Relaxed surfaces of AsNa3Te3 (P213)

Miller indices refer to the conventional cell with roughly a = 9.3 Å. A slab's termination, or an adsorbate's site, needn't be the most stable one. Unless it was free, the lattice is the bulk crystal's, which may come from another functional.

A (110) slab (8 As, 24 Na and 24 Te atoms), relaxed in r2SCAN+rVV10:
56
Lattice="9.4345 0 0 0 13.3424 0 0 0 27.8734" pbc="T T F"
Te 5.889 2.109 7.421
Na 3.072 3.125 8.216
Te 9.416 4.066 8.192
Te 4.683 10.696 8.202
As 7.175 9.977 8.416
Na 8.663 1.058 8.766
As 6.927 3.871 9.011
Na 4.2 7.728 9.094
Na 1.702 11.094 9.375
Te 7.166 7.696 9.707
Na 5.391 0.06 9.774
Na 0.592 6.517 9.946
Te 2.268 0.7 10.012
Te 8.159 11.634 10.229
Te 3.534 5.113 10.691
Te 7.076 2.52 11.325
Na 0.684 3.239 11.255
Na 5.375 10.068 11.331
Te 2.356 8.901 11.527
Na 6.349 5.522 12.171
Na 8.693 9.06 12.188
Na 4.095 2.394 12.304
As 2.054 12.87 12.367
As 2.64 6.57 12.709
Te 0.171 5.765 13.079
Te 4.546 12.534 13.119
Na 7.911 0.033 13.299
Te 1.295 1.532 13.867
Te 6.012 8.475 14.007
Na 3.193 9.974 14.574
Te 4.888 4.242 14.794
Te 9.263 10.815 14.755
As 7.357 3.437 15.165
As 6.771 10.479 15.507
Na 8.812 7.613 15.57
Na 3.976 0.946 15.686
Na 1.632 4.485 15.702
Te 7.073 1.105 16.346
Te 2.359 7.486 16.548
Na 0.658 13.281 16.543
Na 5.402 6.767 16.619
Te 8.251 4.894 17.182
Te 3.442 11.715 17.644
Na 5.309 3.49 17.927
Te 6.985 9.307 17.861
Na 0.674 9.947 18.099
Te 2.449 2.31 18.167
Na 6.419 12.255 18.499
Na 8.917 2.279 18.779
As 2.209 6.136 18.863
Na 3.946 8.948 19.107
As 2.458 0.029 19.457
Te 4.699 5.941 19.682
Na 7.789 6.882 19.657
Te 9.4 12.654 19.671
Te 1.171 7.897 20.453

A (100) slab (8 As, 24 Na and 24 Te atoms), relaxed in r2SCAN+rVV10:
56
Lattice="9.4345 0 0 0 9.4345 0 0 0 33.3405" pbc="T T F"
Te 2.193 3.361 7.193
Na 0.989 0.556 7.783
Na 8.74 4.191 8.005
Te 9.307 7.184 8.454
Na 3.022 5.996 8.867
As 6.82 7.419 9.29
Te 5.973 4.938 9.443
Te 3.576 0.202 9.519
As 2.595 2.655 9.667
Na 6.247 1.586 10.526
Te 0.107 2.305 10.542
Na 0.773 8.707 11.187
Na 8.789 5.363 11.306
Te 7.109 8.166 11.798
Te 2.372 5.926 12.127
Na 5.467 5.434 12.61
Na 4.072 8.804 12.565
Te 4.866 2.392 13.234
Na 1.508 3.086 13.404
As 7.347 2.041 14.042
Te 8.198 4.518 14.309
Te 1.222 9.252 14.289
As 2.061 6.775 14.599
Na 7.867 7.856 15.122
Te 4.538 7.107 15.412
Na 3.956 0.742 15.939
Na 5.341 4.091 16.024
Te 7.034 1.237 16.524
Te 2.317 3.481 16.816
Na 0.624 0.626 17.316
Na 8.673 3.975 17.402
Te 9.255 7.045 17.929
Na 3.15 6.296 18.218
As 6.778 7.377 18.742
Te 3.481 0.199 19.031
Te 5.939 4.9 19.051
As 2.63 2.677 19.298
Na 6.225 1.631 19.936
Te 0.149 2.325 20.106
Na 0.75 8.718 20.73
Na 8.789 5.348 20.776
Te 7.089 8.226 21.213
Te 2.392 5.986 21.543
Na 4.072 8.789 22.035
Na 5.49 5.445 22.153
Te 4.824 2.412 22.799
Na 1.53 3.131 22.815
As 7.313 2.062 23.674
Te 8.293 4.515 23.822
Te 1.255 9.214 23.898
As 2.103 6.733 24.051
Na 7.739 8.156 24.473
Te 4.59 6.967 24.887
Na 4.023 0.526 25.336
Na 5.706 4.162 25.558
Te 6.91 1.356 26.148

A (111) slab (8 As, 24 Na and 24 Te atoms), relaxed in r2SCAN+rVV10 with the first 20 atoms held:
56
Lattice="13.3424 0 0 6.6712 11.5548 0 0 0 24.6147" pbc="T T F"
Na 12.448 3.335 10.298
Na 17.572 9.113 10.298
Na 10.007 10.661 10.298
Te 10.759 0.601 11.227
Te 1.812 1.937 11.227
Te 7.443 9.017 11.227
Na 15.549 5.126 11.564
Na 10.007 7.081 11.564
Na 14.471 10.903 11.564
Na 6.671 3.852 11.758
Te 12.59 5.226 12.857
Te 15.864 8.291 12.857
Te 11.573 9.593 12.857
Na 4.396 1.314 12.953
Na 10.007 3.15 12.953
Na 5.611 7.091 12.953
Na 0 0 13.407
Te 7.485 1.623 14.117
Te 4.334 4.261 14.117
Te 8.195 5.671 14.117
Te 2.685 0.536 7.448
Te 11.536 2.057 7.448
Te 5.793 8.961 7.448
Na 11.262 5.183 7.658
Na 16.565 7.162 7.658
Na 12.2 10.765 7.658
Na 6.671 3.852 8.364
Te 14.179 5.488 8.732
Te 11.006 8.086 8.732
Te 14.842 9.535 8.732
Na 0 0 9.007
As 9.623 1.733 9.118
As 3.361 2.355 9.118
As 7.03 7.467 9.118
As 13.342 7.703 9.856
Te 5.72 1.418 9.98
Te 9.254 4.245 9.98
Te 5.039 5.892 9.98
As 13.742 3.676 14.63
As 9.655 9.371 14.63
As 16.63 10.063 14.63
Na 13.342 7.703 14.674
As 6.671 3.852 15.251
Te 2.636 0.323 15.43
Te 11.745 2.121 15.43
Te 5.633 9.111 15.43
Na 11.027 5.316 15.681
Na 16.568 6.892 15.681
Na 12.432 10.902 15.681
Na 9.164 0.981 16.537
Na 2.939 3.128 16.537
Na 7.911 7.446 16.537
Te 14.096 5.221 16.735
Te 10.816 8.292 16.735
Te 15.115 9.597 16.735
Na 0 0 16.908

A (211) slab (12 As, 36 Na and 36 Te atoms), relaxed in r2SCAN+rVV10 with the first 31 atoms held:
84
Lattice="13.3424 0 0 0 16.341 0 0 0 27.9521" pbc="T T F"
Te 1.523 6.011 11.576
Te 4.901 10.129 11.696
As 0 3.916 12.043
Na 6.671 15.976 12.597
Na 2.207 0.901 12.839
Na 6.671 7.738 12.789
Na 0 11.795 12.868
Na 4.396 13.185 12.878
Na 4.23 5.082 12.974
As 2.921 9.363 13.251
Na 10.007 2.744 13.491
Na 10.007 6.542 13.491
As 10.007 10.04 13.491
Na 10.007 14.916 13.491
Te 7.443 4.682 13.818
Te 12.344 8.901 13.9
Te 12.59 0.564 14.091
Te 7.485 13.088 14.078
Na 5.611 2.291 14.804
Na 1.129 6.348 14.765
Te 2.564 11.458 14.804
Te 4.088 7.641 14.864
Na 5.777 10.529 14.9
Te 4.334 15.576 14.958
Te 2.522 3.454 15.113
As 0.414 14.81 15.177
Te 8.483 8.901 15.31
Te 8.195 0.564 15.428
Te 11.777 13.088 15.381
Te 11.573 4.682 15.547
As 6.671 14.81 15.895
Te 2.619 14.09 7.493
Te 11.658 15.651 7.987
Na 11.283 2.273 9.149
Na 0.07 13.244 9.058
Na 6.63 0.617 9.335
As 9.585 14.985 9.341
Na 11.057 10.545 9.423
As 3.34 15.308 9.595
Na 3.176 11.995 9.725
Na 3.266 4.083 9.817
Na 2.908 8.296 10.024
Te 0.608 10.266 9.982
Te 5.765 6.059 10.234
Te 5.722 14.203 10.177
Te 0.842 2.215 10.252
Te 9.249 0.7 10.997
Na 12.403 7.716 10.956
Te 10.525 13.115 10.967
Na 12.508 15.98 11.023
Te 11.039 4.733 11.1
Na 7.659 11.79 11.079
As 7.011 4.042 11.275
Te 9.181 8.873 11.297
Te 5.092 2.217 11.522
Te 1.823 14.383 11.604
Na 13.328 10.53 16.44
Na 6.849 6.234 16.522
Na 9.061 11.781 16.501
Na 13.334 2.341 16.669
Na 11.018 16.17 16.703
Na 11.038 7.86 16.757
Na 3.049 13.46 17.148
As 9.623 3.97 17.163
Na 3.252 1.195 17.33
As 3.342 4.568 17.349
Na 3.267 9.518 17.383
Te 0.734 15.634 17.68
Te 5.683 3.402 17.77
Te 0.62 7.708 17.916
Te 6.196 11.625 17.958
Na 7.915 1.384 18.329
As 7.206 9.349 18.296
Na 12.513 13.076 18.594
Na 12.406 5.04 18.731
Te 9.414 6.084 18.701
Te 10.789 2.222 18.773
Te 10.888 10.405 18.808
Te 5.318 7.749 18.987
Te 1.839 3.494 19.196
Te 1.626 11.43 19.31
As 13.202 9.558 19.685
Na 2.569 6.451 19.8
Na 6.836 5.25 19.941

A (110) slab (8 As, 24 Na and 24 Te atoms), relaxed in r2SCAN+rVV10 with the first 26 atoms held:
56
Lattice="9.4345 0 0 0 13.3424 0 0 0 29.2406" pbc="T T F"
Na 0.75 10.007 11.892
Te 7.106 9.255 11.954
Na 5.349 3.336 12.058
Te 2.329 2.337 12.201
Na 8.685 2.275 12.953
As 2.066 6.257 12.953
Na 4.085 9.113 12.953
Na 6.278 12.214 12.953
As 2.652 0 13.367
Te 0.174 12.528 13.724
Te 4.543 5.9 13.766
Na 7.874 6.671 14.081
Te 1.238 8.237 14.476
Te 5.955 1.77 14.765
Na 3.157 3.336 15.159
Te 9.26 4.107 15.474
Te 4.892 10.821 15.517
As 7.369 10.007 15.874
Na 8.802 0.894 16.288
As 6.783 3.75 16.288
Na 3.967 7.732 16.288
Na 1.561 11.135 16.288
Te 7.046 7.67 17.04
Na 0.632 6.671 17.182
Na 5.467 0 17.349
Te 2.389 0.752 17.286
Na 8.321 0.105 7.516
Te 9.261 3.009 7.773
Te 9.133 10.67 8.714
Te 5.128 4.017 8.85
As 7.466 3.121 9.648
Na 8.917 7.701 9.679
Na 4.126 1.132 9.759
Na 1.747 4.452 9.772
As 6.787 10.857 9.833
Te 7.026 0.202 10.347
Te 2.452 7.462 10.639
Na 0.655 13.226 10.565
Na 5.489 6.575 10.742
Te 8.324 5.04 11.256
Te 3.358 11.81 11.351
Te 8.075 11.539 17.889
Te 3.607 4.967 17.984
Na 0.771 3.432 18.499
Te 7.169 2.544 18.602
Na 5.372 10.123 18.676
Te 2.309 9.805 18.894
As 2.07 12.492 19.407
Na 6.464 5.554 19.469
Na 8.843 8.875 19.481
Na 4.2 2.306 19.561
As 2.749 6.886 19.593
Te 0.411 5.989 20.391
Te 4.416 12.68 20.527
Te 4.544 6.998 21.468
Na 3.604 9.901 21.725

A (221) slab (16 As, 48 Na and 48 Te atoms), relaxed in r2SCAN+rVV10 with the first 58 atoms held:
112
Lattice="13.3424 0 0 6.6712 20.0136 0 0 0 29.9883" pbc="T T F"
Te 12.59 8.59 11.748
Te 18.448 17.337 11.86
Na 7.8 2.583 12.103
As 16.678 13.757 12.077
Te 0.771 0.676 12.293
As 9.593 13.066 12.272
Te 9.235 15.673 12.33
Na 10.007 6.62 12.406
Te 8.195 9.362 12.839
Na 13.342 11.472 12.833
Na 4.396 4.852 12.906
Na 12.448 14.97 12.945
Te 5.673 13.063 13.068
Na 10.007 18.919 13.144
Te 4.334 8.005 13.223
Te 4.901 1.675 13.704
Na 13.342 3.712 13.7
Na 15.549 17.037 13.676
As 13.757 7.507 13.844
Te 7.485 5.466 13.941
Te 9.193 0.421 14.059
Na 16.678 10.901 14.096
Te 15.155 13.877 14.219
Na 6.671 15.864 14.209
As 6.671 7.921 14.43
Na 10.901 9.411 14.517
Na 18.953 19.307 14.478
Te 10.759 12.592 14.583
Te 12.59 17.485 14.893
Te 11.777 6.218 15.004
As 10.007 2.638 15.221
Na 7.8 11.478 15.248
As 2.921 1.948 15.417
Te 14.114 9.571 15.437
Te 2.564 4.554 15.475
Na 10.007 15.515 15.551
Na 6.671 0.353 15.978
Te 8.195 18.257 15.984
Na 5.777 3.851 16.09
Na 17.738 13.747 16.051
Te 12.344 1.945 16.213
Na 3.336 7.8 16.289
Te 17.676 16.9 16.368
Na 8.878 5.919 16.821
Te 4.901 10.57 16.849
Na 13.342 12.607 16.844
As 13.757 16.402 16.989
Te 7.485 14.361 17.086
Te 9.193 9.316 17.204
Na 16.678 19.796 17.241
Te 8.483 2.759 17.364
Na 13.342 4.745 17.354
Na 12.282 8.188 17.623
As 6.671 16.816 17.575
Te 4.088 1.473 17.728
Na 10.901 18.306 17.662
Te 5.919 6.367 18.038
Te 11.777 15.113 18.149
Te 11.559 4.104 7.47
Na 7.425 5.258 7.627
Te 2.624 2.493 7.827
Na 5.457 1.304 8.408
Te 19.155 19.64 8.634
As 3.297 4.772 8.781
As 9.711 4.252 9.211
Te 9.286 6.898 9.335
Na 16.578 17.975 9.342
Na 13.304 2.549 9.489
Te 8.123 0.489 9.747
Na 12.374 6.119 9.681
Te 5.649 4.203 9.879
Na 11.325 15.931 9.876
Te 11.001 19.004 10.154
Te 11.542 12.867 10.609
As 7.081 18.659 10.629
Na 6.684 14.97 10.833
Te 14.231 16.56 10.826
Na 3.262 1.947 10.898
Te 1.795 5.084 10.942
Na 15.511 8.21 10.94
Te 15.969 11.531 10.907
Na 6.816 6.822 11.153
Na 10.915 0.596 11.284
As 13.348 18.989 11.327
Na 5.552 10.453 11.525
Te 10.779 3.713 11.583
Na 1.176 0.767 17.972
As 9.977 11.518 18.408
As 16.283 10.828 18.593
Te 15.961 13.458 18.642
Te 14.085 18.46 18.605
Na 3.364 4.272 18.851
Na 11.08 2.932 18.975
Na 16.296 16.447 19.028
Na 6.648 9.198 19.136
Te 14.902 6.933 19.189
Na 5.752 12.577 19.215
Te 12.326 10.808 19.421
Na 9.179 14.448 19.59
Te 11.036 5.922 19.72
Na 13.364 13.547 20.232
Te 13.925 3.013 20.259
As 6.883 5.318 20.269
Na 9.867 8.801 20.413
Te 8.467 11.667 20.557
As 13.407 5.481 20.807
Na 4.3 7.172 20.887
Te 4.072 10.375 20.901
Na 14.534 9.347 20.952
Te 4.941 4.214 21.508
Te 7.347 7.514 21.744
Na 9.239 5.252 22.079

A (201) slab (12 As, 36 Na and 36 Te atoms), relaxed in r2SCAN+rVV10 with the first 46 atoms held:
84
Lattice="9.4345 0 0 0 21.0962 0 0 0 29.6192" pbc="T T F"
Te 8.197 0.886 11.594
Te 0.174 8.965 11.58
Na 3.157 13.356 11.629
Te 5.955 11.745 11.75
Te 9.26 14.187 11.684
Na 4.085 5.481 11.928
Te 7.046 18.062 12.043
Na 0.632 17.16 12.493
As 6.783 14.105 12.569
As 2.066 2.771 12.831
Na 5.349 20.813 12.907
Te 2.329 19.911 13.357
Na 8.802 11.396 13.472
Te 1.238 5.132 13.65
Te 4.543 2.69 13.716
Na 7.874 3.521 13.771
Te 4.892 7.912 13.82
Te 3.48 15.991 13.806
Na 8.685 20.09 14.09
As 7.369 7.253 14.417
Na 1.561 8.454 14.453
Te 2.389 11.577 14.464
Na 5.467 10.883 14.761
Na 0.75 14.432 14.858
Te 7.106 13.738 15.155
Na 6.278 16.861 15.167
As 2.652 18.063 15.203
Na 3.967 5.225 15.529
Na 3.157 0.698 15.848
Te 8.197 9.324 15.813
Te 0.174 17.404 15.799
Te 9.26 1.529 15.903
Te 5.955 20.184 15.969
Na 4.085 13.919 16.147
Te 7.046 5.404 16.262
Na 0.632 4.502 16.713
As 6.783 1.448 16.788
Na 5.349 8.156 17.126
As 2.066 11.21 17.05
Te 2.329 7.254 17.576
Na 8.802 19.835 17.691
Te 4.543 11.128 17.935
Te 1.238 13.57 17.869
Te 3.48 3.334 18.025
Na 7.874 11.96 17.99
Te 4.892 16.35 18.04
Te 5.984 3.731 7.511
Te 0.013 5.937 7.566
Na 3.225 5.158 7.91
Na 1.103 8.738 8.242
As 6.966 5.929 8.455
Te 2.181 11.55 9.078
Na 8.696 3.173 9.188
Te 3.702 7.757 9.679
Te 4.733 20.569 9.683
Na 8.674 11.708 10.042
Te 2.31 3.203 10.241
As 7.202 19.935 10.217
Na 5.449 2.49 10.391
Na 1.708 0.226 10.636
Na 0.754 6.067 10.665
As 2.624 9.811 10.959
Te 7.136 5.321 11.051
Na 6.396 8.415 11.09
Na 4.125 18.021 11.434
Na 8.843 7.294 18.185
Na 1.679 16.901 18.529
Te 2.419 19.995 18.568
As 7.341 15.504 18.661
Na 6.426 3.993 18.983
Na 5.471 19.249 18.954
Na 0.732 1.729 19.228
Te 7.028 1.016 19.378
As 2.485 5.38 19.402
Na 3.957 13.607 19.578
Te 0.016 4.747 19.936
Te 8.419 17.558 19.941
Na 3.978 1.046 20.431
Te 6.898 13.765 20.541
As 2.249 19.386 21.165
Na 5.821 16.578 21.377
Na 7.942 20.157 21.71
Te 1.267 0.488 22.108
Te 4.73 19.378 22.053

A (211) slab (12 As, 36 Na and 36 Te atoms), relaxed in r2SCAN+rVV10 with the first 39 atoms held:
84
Lattice="13.3424 0 0 0 16.341 0 0 0 28.178" pbc="T T F"
Na 7.8 11.795 11.935
Te 9.235 0.564 11.974
Na 12.282 7.738 11.974
Te 10.759 13.088 12.035
Te 11.005 4.682 12.128
Na 12.448 15.976 12.07
As 7.085 3.916 12.347
Te 9.193 8.901 12.283
Te 1.812 14.348 12.48
Te 5.105 2.194 12.551
Te 1.523 6.011 12.598
Te 4.901 10.129 12.718
As 0 3.916 13.065
Na 6.671 15.976 13.619
Na 6.671 7.738 13.811
Na 2.207 0.901 13.861
Na 0 11.795 13.89
Na 4.396 13.185 13.9
Na 4.23 5.082 13.996
As 2.921 9.363 14.273
Na 10.007 2.744 14.512
Na 10.007 6.542 14.512
As 10.007 10.04 14.512
Na 10.007 14.916 14.512
Te 7.443 4.682 14.84
Te 12.344 8.901 14.922
Te 12.59 0.564 15.113
Te 7.485 13.088 15.1
Na 5.611 2.291 15.826
Na 1.129 6.348 15.786
Te 2.564 11.458 15.826
Te 4.088 7.641 15.886
Na 5.777 10.529 15.922
Te 4.334 15.576 15.979
Te 2.522 3.454 16.135
As 0.414 14.81 16.199
Te 8.483 8.901 16.332
Te 8.195 0.564 16.449
Te 11.777 13.088 16.402
Te 11.98 11.353 7.553
As 0.05 9.394 8.307
Te 2.732 14.104 8.409
Te 11.695 7.404 8.834
Te 11.695 15.728 8.952
Na 0.042 13.179 9.673
Na 13.295 5.144 9.932
Na 11.119 2.137 10.174
Na 9.019 6.577 10.198
Na 11.004 10.466 10.239
Na 6.617 0.528 10.306
As 9.727 14.846 10.329
As 3.401 15.279 10.542
Na 3.326 12.024 10.602
Te 0.859 10.062 10.823
Na 3.399 4.009 10.85
Na 3.257 8.132 11.031
Te 0.791 2.308 11.141
Te 5.966 5.96 11.091
Te 5.764 14.156 11.222
Te 11.549 4.706 16.514
As 6.671 14.818 16.9
Na 13.301 10.487 17.492
Na 9.285 11.652 17.464
Na 13.326 2.429 17.696
Na 7.057 6.109 17.825
Na 10.992 16.191 17.755
Na 11.029 7.784 17.911
Na 2.867 13.59 18.102
As 9.637 4.031 18.223
Na 3.262 1.275 18.377
Na 3.049 9.245 18.358
As 3.174 4.608 18.469
Te 5.574 3.575 18.728
Te 0.683 15.688 18.671
Te 0.627 7.585 18.977
Na 7.84 1.726 19.412
Te 10.806 2.228 19.749
Na 12.66 13.071 19.696
Te 9.399 6.037 19.837
Te 11.045 10.437 19.838
Na 12.424 5.035 20.089
Te 1.741 3.334 20.17
Te 1.841 11.396 20.195
As 0.026 9.527 20.656
